Relaxed structures from a DFT study of these cases:
- a Ga vacancy with added 3 H near the interface of amorphous Al2O3 on amorphous InGaZnO4
- a Ga vacancy near the interface of amorphous Al2O3 on amorphous InGaZnO4

They can include metastable forms and reference structures, such as a clean host or a free molecule. Learned potentials proposed many of the starting structures, and made any amorphous part.

A periodic cell (Al52Ga19In20O158Zn20, charge +1, net moment 2 μB), relaxed in r2SCAN:
269
Lattice="11 0 0 0 11 0 0 0 25.6374" pbc="T T T"
O 7.566 9.47 0.208
O 0.271 9.913 0.239
Ga 8.279 3.74 0.308
In 2.563 3.92 0.5
Zn 6.947 0.244 0.644
O 5.699 7.173 0.648
Zn 3.552 0.502 0.668
In 9.404 9.066 1.027
Ga 5.686 5.287 1.061
O 8.976 5.294 1.111
In 3.571 7.49 1.053
O 1.383 7.708 1.121
O 5.853 3.206 1.164
In 10.948 6.126 1.159
O 3.833 5.364 1.311
O 3.116 2.162 1.646
O 9.062 2.618 1.579
Zn 10.956 2.878 1.625
O 3.348 9.792 1.605
O 0.432 0.966 1.741
Zn 1.472 9.625 1.819
O 0.948 4.423 2.157
O 5.834 0.238 2.333
O 8.814 10.582 2.43
Ga 5.781 2.069 2.538
O 9.647 7.525 2.515
O 6.401 5.502 2.85
Zn 8.474 5.777 2.977
Ga 10.385 0.274 3.064
O 4.311 7.659 3.064
Ga 2.844 1.948 3.428
Zn 8.833 2.835 3.474
O 0.416 9.706 3.478
In 4.279 9.828 3.497
O 1.053 6.663 3.663
O 7.145 2.047 3.804
O 4.599 2.632 3.887
Zn 5.009 4.628 3.933
Ga 1.346 4.826 3.936
Ga 10.759 7.953 3.928
In 7.388 10.847 4.062
O 2.932 0.319 4.24
O 9.434 4.471 4.233
Zn 2.877 7.06 4.194
In 6.056 7.256 4.257
O 1.671 2.965 4.369
O 6.049 9.312 4.433
O 10.121 1.444 4.46
O 3.238 5.143 4.542
O 7.964 6.774 4.947
Zn 1.583 10.103 5.041
O 2.938 8.748 5.105
Ga 5.774 2.332 5.428
O 8.79 10.016 5.426
O 6.253 4.133 5.518
Zn 0.093 2.947 5.602
O 10.713 8.106 5.736
O 6.577 0.779 5.878
O 0.879 4.867 5.866
In 8.39 4.871 5.974
O 5.121 6.764 6.13
In 2.786 3.945 6.295
In 9.775 0.536 6.419
In 8.702 8.159 6.473
O 4.188 2.291 6.58
Zn 0.37 6.512 6.685
O 0.839 10.706 6.75
O 9.65 2.704 6.946
In 3.833 8.174 6.9
Zn 2.761 0.818 6.984
O 1.509 2.447 7.138
Zn 5.723 5.229 7.157
O 9.5 6.239 7.296
O 4.167 10.268 7.261
O 1.733 7.643 7.647
In 6.405 10.707 7.595
O 7.064 8.692 7.678
O 4.05 4.529 7.94
O 7.422 4.531 7.891
Ga 0.8 9.264 7.926
O 8.48 0.398 8.083
Ga 4.462 2.514 8.48
In 8.111 2.553 8.487
O 6.145 1.761 8.594
O 10.133 9.016 8.707
In 0.354 3.115 8.76
O 3.377 1.018 9.038
Zn 8.834 5.509 8.963
O 4.193 8.164 9.022
Ga 3.903 10.086 9.158
O 1.975 9.694 9.413
In 6.311 7.94 9.453
O 10.985 1.217 9.601
O 9.512 3.775 9.643
Zn 2.054 7.581 9.643
O 1.853 4.276 9.694
O 5.723 10.251 9.741
Ga 3.853 5.021 9.756
O 5.647 5.93 9.908
In 9.446 10.868 9.887
Zn 1.704 0.573 10.005
O 8.262 7.007 10.126
O 4.516 3.326 10.198
Ga 9.928 7.889 10.286
O 0.383 6.821 10.434
Zn 6.205 1.035 10.481
O 8.1 1.425 10.552
O 3.084 6.369 10.835
Zn 6.969 5.413 11.121
O 9.806 9.418 11.366
In 1.234 5.093 11.524
Ga 3.65 2.532 11.617
O 2.273 1.332 11.667
In 9.16 2.762 11.705
O 6.449 8.738 11.757
O 3.67 9.3 11.881
Ga 4.081 7.414 11.966
O 5.104 1.378 12.099
O 10.998 3.435 12.273
O 8.069 4.508 12.258
O 3.03 4.028 12.453
O 5.855 6.749 12.529
Zn 5.108 10.329 12.581
O 10.239 0.836 12.715
O 6.735 7.806 12.669
Ga 0.976 1.485 12.926
Ga 10.566 9.92 13.023
O 0.693 8.379 13.274
Ga 2.425 9.141 13.35
O 0.654 5.561 13.491
O 3.251 7.352 13.547
Ga 6.036 1.825 13.744
O 7.89 2.206 13.654
O 5.841 3.706 13.801
O 1.388 10.749 13.82
Al 7.665 4.12 13.969
Zn 4.015 4.35 14.002
O 6.199 10.852 13.981
Al 0.04 4.023 14.096
O 1.029 2.563 14.339
Al 0.646 7.013 14.428
O 9.464 9.988 14.484
O 9.38 3.929 14.767
In 9.22 1.067 14.857
O 7.346 5.601 14.987
O 3.117 9.318 15.095
O 10.108 7.214 15.268
O 4.024 5.693 15.408
Al 3.662 7.548 15.393
O 5.306 1.619 15.531
O 5.548 7.608 15.489
Al 6.096 0.042 15.738
O 1.877 6.841 15.655
Al 1.879 10.442 15.682
O 3.041 3.472 15.802
Al 9.784 8.92 15.833
Al 5.75 5.847 15.893
Al 8.6 6.485 15.942
O 0.61 4.313 16.009
Al 1.341 2.551 16.098
Al 2.324 5.145 16.116
O 7.772 0.337 16.262
O 2.178 1.027 16.288
O 8.213 8.232 16.341
O 0.378 9.633 16.343
O 10.464 1.944 16.385
Al 4.547 2.857 16.538
Al 9.738 3.633 16.64
O 5.681 4.202 16.791
O 5.453 9.819 16.797
Al 6.508 8.289 16.873
O 8.925 5.209 17.142
O 8.015 2.881 17.181
O 3.783 7.698 17.344
O 6.699 6.389 17.417
Al 7.248 4.435 17.602
O 2.633 10.179 17.664
Al 7.83 1.237 17.794
Al 4.112 9.332 17.846
O 2.406 5.256 17.87
O 4.168 2.022 18.014
O 1.462 2.623 18.037
Al 0.865 9.594 18.093
Al 2.543 1.064 18.166
Al 2.631 6.907 18.411
O 10.26 3.553 18.48
O 6.406 0.609 18.638
O 1.278 7.973 18.602
Al 10.826 1.845 18.704
Al 1.084 4.337 18.702
O 6.714 8.568 18.669
O 10.143 9.141 18.672
O 0.807 0.252 18.814
O 9.263 0.892 18.767
O 0.058 5.775 18.962
Al 7.175 6.872 19.141
O 7.478 4.709 19.34
Al 9.396 5.067 19.268
Al 10.621 7.478 19.348
O 8.891 6.856 19.405
Al 5.036 1.543 19.514
O 4.5 9.358 19.622
Al 9.422 10.378 19.684
Al 6.325 10.009 19.774
O 3.241 0.87 19.916
O 3.413 6.747 19.98
O 5.918 6.399 20.311
O 1.863 4.252 20.365
O 0.422 1.958 20.456
O 5.945 2.813 20.473
O 7.926 10.247 20.511
Al 0.951 0.228 20.724
Al 4.815 7.771 20.733
Al 6.149 4.636 20.77
O 1.997 9.753 20.847
O 5.503 0.362 20.879
O 9.76 4.688 20.974
Al 3.698 10.444 20.967
Al 2.93 5.481 21.098
O 0.056 7.485 21.068
O 10.388 10.46 21.111
O 6.183 8.777 21.427
Al 1.295 3.006 21.506
O 4.366 4.59 21.646
Al 6.573 1.657 21.82
Al 0.038 5.778 21.846
Al 1.623 8.185 21.791
O 3.596 8.293 22
Al 7.562 9.621 22.125
O 1.809 6.302 22.183
O 8.24 2.343 22.252
O 7.164 4.867 22.295
Al 8.838 4.195 22.407
O 0.991 0.509 22.535
O 2.696 2.467 22.506
O 0.454 3.998 22.659
O 3.838 10.927 22.77
Al 4.141 3.383 22.923
Al 10.585 10.269 22.881
O 6.953 0.1 22.997
O 9.035 9.083 22.977
O 5.596 2.397 23.133
O 9.758 5.925 23.114
Al 2.461 0.87 23.317
O 0.749 8.895 23.284
O 5.003 6.45 23.59
Al 4.128 7.923 23.623
Al 6.556 5.765 23.704
Al 5.326 10.826 23.738
Al 9.258 7.467 23.75
Al 8.697 1.726 23.868
O 9.987 0.534 24.197
O 9.304 3.533 24.206
O 7.561 7.167 24.183
O 5.346 9.123 24.247
Al 0.087 3.943 24.342
O 4.052 3.475 24.692
O 2.814 8.054 24.757
O 2.142 0.532 24.973
Al 5.7 2.633 25.015
Al 1.03 8.397 25.006
O 6.684 4.608 25.089
O 5.187 0.802 25.228
O 7.487 1.944 25.167
O 0.993 5.152 25.218
O 10.258 7.66 25.214
Al 6.543 8.218 25.195
O 0.585 2.577 25.343
Al 0.44 0.743 25.506

A periodic cell (Al52Ga19In20O158Zn20, net moment 1 μB), relaxed in r2SCAN:
269
Lattice="11 0 0 0 11 0 0 0 25.6374" pbc="T T T"
O 7.572 9.506 0.235
Ga 8.292 3.779 0.323
O 0.283 9.952 0.259
In 2.568 3.973 0.504
Zn 6.944 0.28 0.659
Zn 3.557 0.557 0.686
O 5.715 7.209 0.668
Ga 5.696 5.322 1.087
O 8.979 5.344 1.111
In 3.587 7.53 1.062
O 1.399 7.746 1.139
In 9.415 9.114 1.055
O 5.861 3.247 1.18
In 10.957 6.168 1.174
O 3.841 5.409 1.32
O 3.12 2.224 1.638
O 9.09 2.666 1.588
Zn 10.988 2.922 1.644
O 3.376 9.82 1.585
O 0.435 1.006 1.755
Zn 1.499 9.669 1.83
O 0.953 4.485 2.168
O 5.855 0.295 2.349
O 9.674 7.564 2.53
O 8.833 10.62 2.464
Ga 5.824 2.127 2.57
O 6.41 5.55 2.866
Zn 8.473 5.831 2.974
Ga 10.408 0.311 3.095
O 4.341 7.696 3.071
Ga 2.879 2.022 3.427
Zn 8.889 2.864 3.494
O 0.439 9.738 3.481
In 4.324 9.873 3.471
O 1.077 6.698 3.697
O 7.188 2.106 3.815
O 4.626 2.685 3.897
Ga 10.785 7.99 3.949
Zn 5.02 4.693 3.979
Ga 1.36 4.853 3.967
O 2.966 0.36 4.15
In 7.426 10.922 4.114
O 9.426 4.531 4.229
Zn 2.906 7.098 4.217
O 1.643 2.987 4.321
In 6.07 7.314 4.29
O 6.077 9.38 4.447
O 10.124 1.46 4.498
O 3.234 5.172 4.569
O 7.984 6.851 4.937
Zn 1.653 10.189 5.005
O 2.984 8.813 5.072
Ga 5.764 2.421 5.492
O 6.216 4.23 5.536
O 8.806 10.054 5.468
Zn 0.169 2.918 5.636
O 10.717 8.123 5.752
O 6.641 0.894 5.912
O 0.897 4.873 5.888
In 8.338 4.942 5.926
O 5.091 6.777 6.11
In 2.844 4.063 6.399
In 9.835 0.509 6.513
In 8.738 8.197 6.536
O 4.198 2.37 6.594
Zn 0.351 6.51 6.695
O 0.863 10.711 6.68
In 3.885 8.269 6.874
O 9.774 2.62 7.018
Zn 2.783 0.889 7.063
O 1.571 2.512 7.138
O 4.189 10.375 7.224
O 9.477 6.245 7.301
Zn 5.743 5.36 7.35
O 1.776 7.618 7.558
O 7.059 8.691 7.641
In 6.453 10.741 7.572
O 7.51 4.396 7.776
Ga 0.82 9.238 7.838
O 8.498 0.354 8.146
O 4.05 4.521 8.111
In 8.134 2.497 8.492
Ga 4.453 2.626 8.545
O 6.13 1.861 8.618
O 10.153 8.957 8.623
In 0.289 2.975 8.741
Zn 8.715 5.454 8.937
O 4.218 8.254 8.951
O 3.361 1.11 9.06
Ga 3.956 10.184 9.147
O 1.999 9.713 9.211
O 0.053 0.988 9.276
O 5.992 6.012 9.321
Zn 2.274 7.581 9.535
In 6.335 8.102 9.509
O 5.848 10.313 9.585
O 9.52 3.763 9.653
O 1.679 3.871 10.012
In 9.49 10.898 10.043
Zn 1.69 0.461 10.083
Ga 4.53 5.189 10.063
O 8.363 6.932 10.162
Ga 9.998 7.833 10.173
O 0.515 6.847 10.33
O 4.518 3.337 10.359
Zn 6.167 1.121 10.467
O 8.133 1.482 10.527
O 3.228 6.394 10.755
Ga 2.902 2.994 11.182
O 3.798 9.851 11.244
O 9.608 9.224 11.332
Zn 7.245 5.899 11.467
In 1.157 5.245 11.557
O 5.969 8.257 11.618
O 2.262 1.389 11.679
In 9.131 2.842 11.693
O 2.549 9.79 11.67
O 5.383 5.562 11.956
Ga 4.501 7.178 11.989
O 10.469 0.526 12.136
O 5.438 0.892 12.154
O 0.005 3.314 12.352
O 8.213 4.577 12.406
Zn 5.851 9.953 12.526
O 2.757 4.168 12.588
Ga 0.925 1.4 12.909
Ga 10.485 9.818 12.915
O 0.646 8.342 13.291
O 0.288 5.572 13.436
O 3.578 7.757 13.397
Zn 4.429 4.503 13.454
Ga 2.341 9.166 13.475
O 8.076 2.076 13.618
Ga 6.169 1.594 13.703
O 5.989 3.486 13.877
O 1.365 10.763 13.93
Al 7.708 4.046 14.033
Al 10.945 3.948 14.121
O 6.476 10.64 14.155
Al 0.526 6.966 14.428
O 0.51 2.22 14.477
O 9.522 10.084 14.458
O 9.324 3.832 14.934
In 9.344 1.134 15.024
O 7.351 5.586 15.001
O 4.086 5.643 15.156
O 3.021 9.282 15.219
Al 3.706 7.553 15.313
O 1.953 6.763 15.4
O 10.076 7.258 15.359
O 5.394 1.513 15.535
O 5.554 7.584 15.512
Al 1.817 10.467 15.724
O 3.017 3.377 15.772
O 0.681 4.296 15.843
Al 9.733 8.991 15.835
Al 6.223 10.988 15.834
Al 2.426 5.076 15.943
Al 5.735 5.813 15.851
Al 8.551 6.515 15.998
Al 1.327 2.556 16.124
O 2.135 1.031 16.347
O 7.894 0.329 16.401
Al 4.562 2.797 16.437
O 8.169 8.28 16.353
O 0.307 9.691 16.407
O 10.444 1.966 16.688
Al 9.651 3.627 16.762
O 5.641 4.205 16.785
Al 6.474 8.262 16.916
O 5.462 9.797 16.857
O 8.908 5.239 17.199
O 7.966 2.912 17.302
O 3.759 7.685 17.311
O 6.695 6.382 17.431
Al 7.183 4.475 17.646
O 2.365 5.289 17.734
O 2.611 10.202 17.731
Al 4.073 9.323 17.835
Al 7.841 1.262 17.9
O 4.194 2.016 17.978
O 1.484 2.675 18.069
Al 0.846 9.638 18.139
Al 2.55 1.104 18.183
Al 2.601 6.903 18.368
O 10.275 3.627 18.538
O 1.264 7.995 18.583
O 6.4 0.602 18.67
Al 10.82 1.882 18.683
Al 1.117 4.377 18.695
O 6.699 8.543 18.716
O 10.142 9.185 18.749
O 0.791 0.292 18.857
O 9.241 0.963 18.913
O 0.096 5.817 19.024
Al 7.175 6.86 19.182
Al 9.413 5.113 19.293
O 7.453 4.773 19.381
O 8.9 6.885 19.423
Al 10.626 7.521 19.375
Al 5.032 1.567 19.504
O 4.483 9.377 19.629
Al 9.414 10.419 19.747
Al 6.311 10.012 19.789
O 3.251 0.927 19.928
O 3.397 6.761 19.944
O 1.905 4.279 20.352
O 5.897 6.425 20.35
O 0.425 2.004 20.477
O 5.94 2.838 20.48
O 7.908 10.238 20.54
Al 4.791 7.803 20.722
Al 0.927 0.278 20.755
Al 6.131 4.665 20.802
O 5.492 0.386 20.895
O 1.992 9.803 20.875
O 9.744 4.734 21.006
Al 3.696 10.496 20.965
Al 2.933 5.523 21.098
O 0.045 7.539 21.099
O 10.373 10.505 21.169
Al 1.314 3.052 21.502
O 6.149 8.802 21.465
O 4.364 4.627 21.668
Al 6.563 1.678 21.829
Al 1.618 8.225 21.811
Al 0.032 5.82 21.861
O 3.576 8.286 22.006
O 1.803 6.333 22.18
Al 7.542 9.635 22.154
O 8.23 2.369 22.269
O 7.157 4.895 22.321
Al 8.826 4.216 22.424
O 2.701 2.496 22.52
O 0.983 0.544 22.573
O 0.474 4.042 22.661
O 3.831 10.948 22.785
Al 4.142 3.416 22.938
Al 10.58 10.303 22.923
O 6.947 0.128 23.015
O 9.023 9.115 23.013
O 5.596 2.429 23.145
O 9.771 5.96 23.149
Al 2.461 0.903 23.334
O 0.747 8.927 23.311
O 5.001 6.475 23.631
Al 4.131 7.95 23.629
Al 6.557 5.799 23.729
Al 9.264 7.501 23.779
Al 5.32 10.856 23.752
Al 8.694 1.757 23.884
O 9.98 0.567 24.232
O 9.31 3.563 24.21
O 7.564 7.2 24.202
Al 0.094 3.985 24.342
O 5.348 9.153 24.264
O 4.061 3.517 24.705
O 2.819 8.086 24.766
O 2.147 0.573 24.993
Al 5.706 2.671 25.031
Al 1.039 8.433 25.029
O 6.695 4.641 25.108
O 5.19 0.839 25.239
O 7.491 1.98 25.186
O 0.997 5.195 25.224
O 10.262 7.702 25.243
Al 6.55 8.255 25.213
O 0.589 2.62 25.349
Al 0.444 0.786 25.525

A periodic cell (Al52Ga19In20O158Zn20, charge -1), relaxed in r2SCAN:
269
Lattice="11 0 0 0 11 0 0 0 25.6374" pbc="T T T"
O 7.58 9.498 0.242
Ga 8.305 3.764 0.318
O 0.293 9.946 0.251
In 2.574 3.968 0.499
Zn 6.927 0.27 0.642
Zn 3.551 0.559 0.679
O 5.743 7.204 0.703
Ga 5.704 5.313 1.096
O 8.994 5.331 1.109
In 3.6 7.524 1.053
O 1.41 7.738 1.137
In 9.427 9.106 1.06
O 5.85 3.237 1.187
In 10.973 6.155 1.173
O 3.847 5.405 1.315
O 3.115 2.223 1.638
O 9.091 2.659 1.599
Zn 10.991 2.91 1.64
O 3.39 9.807 1.559
O 0.434 0.993 1.751
Zn 1.513 9.665 1.824
O 0.962 4.467 2.181
O 5.864 0.287 2.339
O 9.706 7.548 2.527
O 8.863 10.591 2.495
Ga 5.847 2.116 2.58
O 6.421 5.528 2.877
Zn 8.494 5.813 2.972
Ga 10.437 0.296 3.117
O 4.354 7.687 3.069
Ga 2.898 2.011 3.429
In 4.348 9.861 3.443
Zn 8.913 2.84 3.512
O 0.476 9.725 3.491
O 1.115 6.676 3.708
O 7.21 2.075 3.822
O 4.647 2.657 3.916
Ga 10.823 7.971 3.944
Zn 5.037 4.678 4.008
Ga 1.376 4.826 3.985
O 2.978 0.332 4.1
In 7.459 10.913 4.14
O 9.429 4.518 4.233
Zn 2.94 7.08 4.244
O 1.665 2.958 4.348
In 6.102 7.313 4.271
O 6.097 9.382 4.438
O 10.147 1.444 4.522
O 3.246 5.143 4.589
O 8.014 6.855 4.928
Zn 1.695 10.19 5.019
O 3.027 8.812 5.08
Ga 5.768 2.392 5.528
O 6.225 4.199 5.548
O 8.839 10.045 5.492
Zn 0.211 2.871 5.691
O 10.751 8.093 5.743
O 0.909 4.831 5.905
In 8.345 4.958 5.925
O 6.718 0.907 5.965
O 5.118 6.746 6.07
In 2.864 4.015 6.423
In 9.855 0.472 6.56
O 4.215 2.312 6.634
In 8.793 8.19 6.564
Zn 0.367 6.478 6.705
O 0.904 10.701 6.701
In 3.955 8.262 6.864
O 9.841 2.554 7.09
Zn 2.808 0.833 7.199
O 1.611 2.473 7.209
Zn 5.741 5.335 7.348
O 9.485 6.228 7.313
O 4.247 10.351 7.296
O 1.817 7.587 7.525
O 7.09 8.698 7.616
In 6.474 10.741 7.618
O 7.539 4.373 7.761
Ga 0.865 9.208 7.831
O 4.07 4.471 8.125
O 8.543 0.355 8.233
In 8.134 2.501 8.5
O 10.183 8.914 8.548
Ga 4.455 2.599 8.611
O 6.134 1.839 8.668
In 0.319 2.91 8.823
O 4.337 8.172 8.905
Zn 8.677 5.473 8.97
O 3.433 1.034 9.171
O 2.071 9.633 9.203
Ga 4.033 10.052 9.25
O 6.038 5.978 9.269
O 0.191 0.942 9.461
Zn 2.264 7.556 9.492
In 6.439 8.059 9.493
O 5.93 10.27 9.647
O 9.521 3.779 9.659
O 1.64 3.934 10.046
Ga 4.586 5.217 10.102
In 9.502 0.029 10.172
O 8.383 6.995 10.167
Ga 10.014 7.905 10.159
Zn 1.836 0.299 10.274
O 0.497 6.884 10.342
O 4.505 3.351 10.421
Zn 6.172 1.067 10.509
O 8.092 1.583 10.569
O 3.194 6.385 10.672
Ga 2.852 3.086 11.214
O 9.719 9.307 11.336
O 3.936 9.41 11.273
In 1.141 5.344 11.601
In 9.057 3.014 11.685
Zn 7.197 6.207 11.687
O 6.159 8.178 11.677
O 2.608 9.823 11.727
O 2.253 1.484 11.759
Ga 4.389 7.406 11.836
O 5.299 5.723 11.907
O 10.266 0.662 12.271
O 5.541 0.823 12.275
O 10.95 3.362 12.364
O 8.191 4.759 12.441
O 2.693 4.26 12.623
Zn 5.815 9.908 12.571
Ga 0.831 1.484 12.867
Ga 10.491 9.905 13.004
O 3.373 7.538 13.333
Zn 4.327 4.837 13.429
O 0.501 8.312 13.387
Ga 2.243 9.062 13.352
O 0.216 5.591 13.494
Ga 6.028 1.979 13.569
O 7.916 2.19 13.604
O 5.914 3.775 13.814
O 1.194 10.733 13.833
Al 10.914 3.963 14.14
Al 7.689 4.194 14.055
O 6.363 10.098 14.425
O 0.51 2.256 14.473
Al 0.399 6.958 14.534
O 9.449 10.147 14.511
O 9.287 3.792 14.921
In 9.28 1.238 14.96
O 7.33 5.652 15.054
O 2.94 9.248 15.088
O 5.424 7.514 15.232
O 5.274 1.637 15.294
O 4.002 5.618 15.276
Al 3.557 7.493 15.262
O 1.85 6.728 15.461
O 10.003 7.253 15.548
Al 1.742 10.438 15.586
Al 6.414 8.817 15.675
Al 6.1 0.216 15.814
O 2.925 3.361 15.775
O 0.585 4.27 15.919
Al 5.691 5.846 15.931
Al 9.699 9.014 15.857
Al 2.338 5.051 15.992
Al 1.284 2.501 16.137
Al 8.399 6.574 16.203
O 8.03 8.387 16.196
O 7.773 0.488 16.304
O 2.102 0.955 16.3
Al 4.489 2.853 16.404
O 0.312 9.666 16.381
O 10.433 1.937 16.667
O 5.405 9.9 16.731
Al 9.699 3.645 16.76
O 5.621 4.185 16.8
O 8.944 5.214 17.236
O 3.768 7.651 17.24
O 7.988 2.923 17.271
O 6.77 6.315 17.4
Al 7.187 4.457 17.674
O 2.348 5.258 17.768
Al 4.203 9.252 17.837
O 2.698 10.135 17.755
Al 7.854 1.29 17.882
O 4.212 1.94 17.883
Al 2.566 1.011 18.137
O 1.497 2.62 18.051
Al 0.903 9.601 18.101
Al 2.626 6.89 18.344
O 10.297 3.584 18.55
O 1.263 7.951 18.558
O 6.409 0.662 18.661
Al 10.835 1.839 18.662
Al 1.097 4.336 18.715
O 10.145 9.163 18.699
O 0.824 0.251 18.828
O 6.723 8.728 18.762
O 9.256 0.904 18.86
Al 7.144 7.094 19.024
O 0.08 5.779 19.069
Al 9.365 5.088 19.277
O 8.866 6.881 19.326
Al 10.614 7.493 19.341
O 7.498 4.608 19.407
Al 5.018 1.587 19.479
O 4.499 9.374 19.659
Al 9.397 10.369 19.73
Al 6.34 10.084 19.79
O 3.272 0.93 19.896
O 3.429 6.754 19.914
O 5.962 6.453 20.245
O 1.932 4.242 20.345
O 0.437 1.971 20.458
O 5.876 2.855 20.487
O 7.915 10.318 20.604
Al 0.935 0.247 20.73
Al 6.187 4.698 20.746
Al 4.846 7.81 20.717
O 5.498 0.402 20.891
O 2.013 9.791 20.869
Al 3.708 10.497 20.941
O 9.724 4.744 21.002
Al 2.941 5.523 21.066
O 0.021 7.551 21.075
O 10.393 10.462 21.136
Al 1.321 3.025 21.491
O 6.151 8.791 21.57
O 4.38 4.677 21.675
Al 6.545 1.698 21.815
Al 0.013 5.821 21.818
Al 1.62 8.208 21.788
O 3.581 8.233 21.999
O 1.781 6.319 22.13
Al 7.545 9.647 22.183
O 8.218 2.371 22.255
O 7.159 4.909 22.316
Al 8.818 4.207 22.414
O 2.721 2.489 22.507
O 0.99 0.532 22.552
O 0.466 4.011 22.642
O 3.838 10.932 22.772
Al 4.153 3.437 22.919
Al 10.588 10.288 22.9
O 6.953 0.145 23.048
O 9.035 9.115 23.022
O 5.601 2.445 23.147
O 9.794 5.958 23.151
Al 2.468 0.895 23.316
O 0.755 8.912 23.299
Al 4.143 7.948 23.624
Al 6.57 5.793 23.735
O 5.019 6.479 23.693
Al 9.278 7.496 23.779
Al 5.319 10.846 23.753
Al 8.669 1.731 23.866
O 9.979 0.56 24.21
O 9.302 3.553 24.2
O 7.582 7.191 24.218
Al 0.089 3.977 24.324
O 5.339 9.155 24.303
O 4.059 3.524 24.694
O 2.822 8.073 24.758
O 2.147 0.577 24.978
Al 5.702 2.676 25.028
Al 1.047 8.425 25.021
O 6.703 4.628 25.115
O 5.181 0.844 25.231
O 7.491 1.975 25.19
O 1 5.177 25.219
O 10.274 7.696 25.245
Al 6.555 8.242 25.221
O 0.574 2.612 25.345
Al 0.441 0.78 25.512
